Relaxed point defects in ZnBe3Te4 (P-4m2)

Each is one defect in a periodic cell, named by the atoms that it adds and removes. Nearby atoms may have rearranged, and its site needn't be the most stable one. Unless it was free, the lattice is the bulk crystal's, which may come from another functional.

One interstitial H atom (Be24HTe32Zn8, charge +1), loosely relaxed in r2SCAN:
65
Lattice="8.1465 8.1465 0 -8.1465 8.1465 0 0 0 11.6035" pbc="T T T"
Zn -3.998 8.169 0.024
Zn 4.082 8.164 0.024
H 0.117 0.7 1.157
Te -4.065 6.126 1.622
Te 0.002 6.104 1.625
Te 4.064 6.124 1.626
Te -4.069 10.212 1.635
Te 0.003 10.183 1.625
Te 4.072 10.209 1.632
Te -0.006 14.238 1.638
Te 0.007 2.265 1.798
Be -6.085 6.14 3.005
Be -2.038 6.135 3.01
Be 2.039 6.141 3.014
Be 6.078 6.139 3.01
Be -2.027 10.209 3.011
Be 2.031 10.211 3.011
Be -6.027 10.244 3.102
Be 6.034 10.215 3.087
Te -2.03 4.114 4.429
Te 2.066 4.129 4.442
Te -6.094 8.171 4.408
Te -2.011 8.171 4.396
Te 2.045 8.176 4.401
Te 6.123 8.165 4.413
Te -2.013 12.25 4.399
Te 2.043 12.252 4.398
Be 0.015 0.022 5.805
Be -4.08 4.097 5.803
Be 0.012 4.108 5.82
Be -4.046 8.168 5.793
Be 0.013 8.171 5.804
Be 4.073 8.167 5.799
Be -4.039 12.247 5.808
Be 0.013 12.247 5.803
Te 0.02 2.06 7.187
Te -4.038 6.13 7.176
Te 0.021 6.139 7.204
Te 4.083 6.129 7.184
Te -4.041 10.204 7.184
Te 0.023 10.208 7.189
Te 4.085 10.206 7.183
Te 0.02 14.284 7.196
Be -2.021 2.074 8.56
Be 2.056 2.069 8.559
Be -6.069 6.114 8.559
Be -2.02 6.14 8.591
Be 2.055 6.14 8.593
Be 6.104 6.116 8.563
Be -2.012 10.201 8.589
Be 2.05 10.206 8.589
Te -6 8.166 9.927
Te 6.07 8.168 9.927
Te -2.025 4.09 9.958
Te 2.106 4.086 9.951
Te -1.996 8.17 9.974
Te 2.069 8.174 9.974
Te -2.004 12.241 9.963
Te 2.074 12.243 9.964
Zn 0.036 15.834 11.229
Zn 0.047 4.155 11.489
Zn -4.046 4.09 11.6
Zn 0.041 8.152 11.598
Zn -4.018 12.236 11.602
Zn 0.041 12.187 11.58

One interstitial H atom (Be24HTe32Zn8, charge -1), loosely relaxed in r2SCAN:
65
Lattice="8.1465 8.1465 0 -8.1465 8.1465 0 0 0 11.6035" pbc="T T T"
Zn -4.037 8.213 0.047
Zn -3.999 12.139 0.032
Te -0.128 2.017 1.562
Te -4.064 6.094 1.606
Te -0.002 6.094 1.625
Te 4.078 6.084 1.62
Te -0.029 10.164 1.629
Te 3.979 10.179 1.583
Te 0.007 14.24 1.622
Te -4.141 10.188 1.673
Be 5.987 10.185 2.934
Be -2.048 6.097 3.013
Be 2.038 6.096 3.001
Be -2.093 10.179 2.968
Be 1.992 10.161 3.009
Be -2.039 14.24 3.004
Be 2.047 14.186 2.988
Be 1.296 1.964 3.535
Te 6.063 8.163 4.339
H 0.139 1.918 4.376
Te -2.037 4.067 4.406
Te -6.003 8.012 4.417
Te -2.008 8.141 4.4
Te 2.047 8.128 4.406
Te -2.03 12.207 4.406
Te 2.032 12.178 4.411
Te 2.018 4.118 4.462
Be 0.066 0.78 5.228
Be -4.07 4.072 5.794
Be -4.019 8.12 5.825
Be 4.087 8.136 5.804
Be 0.012 8.155 5.805
Be -4.064 12.211 5.803
Be -0.006 4.161 5.87
Be -0.005 12.229 5.851
Te 0.026 2.124 7.248
Te -4.059 6.089 7.216
Te 4.099 6.098 7.197
Te -0.003 6.165 7.235
Te -4.052 10.166 7.197
Te 0.015 10.166 7.202
Te 4.09 10.177 7.192
Te 0.003 14.237 7.187
Be -2.041 6.108 8.62
Be 2.058 6.099 8.598
Be -6.084 10.176 8.618
Be -2.019 10.163 8.606
Be 2.046 10.17 8.598
Be 6.118 10.163 8.599
Be -1.977 14.206 8.573
Be 1.987 14.226 8.571
Te -2.004 4.059 9.975
Te 2.096 4.068 9.984
Te -6.069 8.125 9.972
Te -2.02 8.136 9.991
Te 2.066 8.131 9.976
Te 6.138 8.113 9.954
Te -2.006 12.193 9.977
Te 2.063 12.204 9.971
Zn -4.048 4.073 11.579
Zn 0.053 4.065 11.584
Zn -8.112 8.119 11.572
Zn 0.031 8.137 11.601
Zn 4.116 8.113 11.596
Zn 0.033 12.194 11.599

One interstitial H atom (Be24HTe32Zn8, atomic moments summing to 0.6 μB), loosely relaxed in r2SCAN:
65
Lattice="8.1465 8.1465 0 -8.1465 8.1465 0 0 0 11.6035" pbc="T T T"
Zn -4.025 4.076 0.001
Zn -4.035 8.156 0.009
Zn -4.023 12.226 0
Zn 0.047 12.252 -0.001
H -0.223 1.034 0.544
Te -4.057 6.116 1.625
Te 4.082 6.118 1.626
Te 0.006 6.192 1.638
Te -4.067 10.196 1.633
Te 0.013 10.22 1.632
Te 4.104 10.189 1.63
Te 0.016 14.277 1.635
Te 0.023 2.394 1.918
Be -6.091 6.125 3.002
Be -2.033 6.137 3.022
Be 2.048 6.133 3.017
Be 6.115 6.131 3.002
Be -2.026 10.201 3.009
Be 2.054 10.198 3.003
Be -2.073 2.095 3.096
Be -6.045 10.222 3.089
Te -6.084 8.152 4.416
Te -2.012 8.168 4.415
Te 2.058 8.167 4.41
Te 6.132 8.163 4.412
Te -2.016 12.238 4.401
Te 2.059 12.234 4.399
Te -2.054 4.126 4.464
Te 2.083 4.116 4.452
Be -4.081 4.097 5.825
Be 0.017 4.094 5.82
Be -8.127 8.148 5.807
Be -4.05 8.156 5.812
Be 0.022 8.16 5.812
Be 4.091 8.157 5.805
Be -4.041 12.24 5.816
Be 0.02 12.224 5.79
Te 0.027 2.043 7.192
Te -4.037 6.117 7.199
Te 0.024 6.125 7.212
Te 4.076 6.109 7.181
Te -4.045 10.197 7.196
Te 0.026 10.195 7.201
Te 4.089 10.198 7.194
Te 0.03 14.249 7.188
Be -2.049 14.218 8.537
Be -2.017 2.028 8.575
Be -6.067 6.097 8.572
Be -2.014 6.103 8.613
Be 2.057 6.114 8.608
Be -6.089 10.189 8.586
Be -2.017 10.179 8.601
Be 2.058 10.187 8.603
Te -6.021 8.129 9.915
Te 6.071 8.089 9.86
Te -1.988 4.053 9.985
Te 2.082 4.071 9.982
Te -1.997 8.148 9.982
Te 2.073 8.156 9.982
Te -1.997 12.219 9.969
Te 2.083 12.225 9.977
Zn 0.014 16.002 11.311
Zn 0.054 4.17 11.6
Zn 4.132 8.149 11.599
Zn 0.043 8.204 11.602
